Relaxed crystal structures

Cu2GaBS4 (I-42m), relaxed in r2SCAN+rVV10:
{"group": "I-42m", "cell": {"a": 4.978, "c": 10.364}, "sites": [["Ga", "2a", 0, 0, 0], ["B", "2b", 0, 0, 0.5], ["Cu", "4d", 0, 0.5, 0.25], ["S", "8i", 0.2811, 0.2811, 0.1156]]}
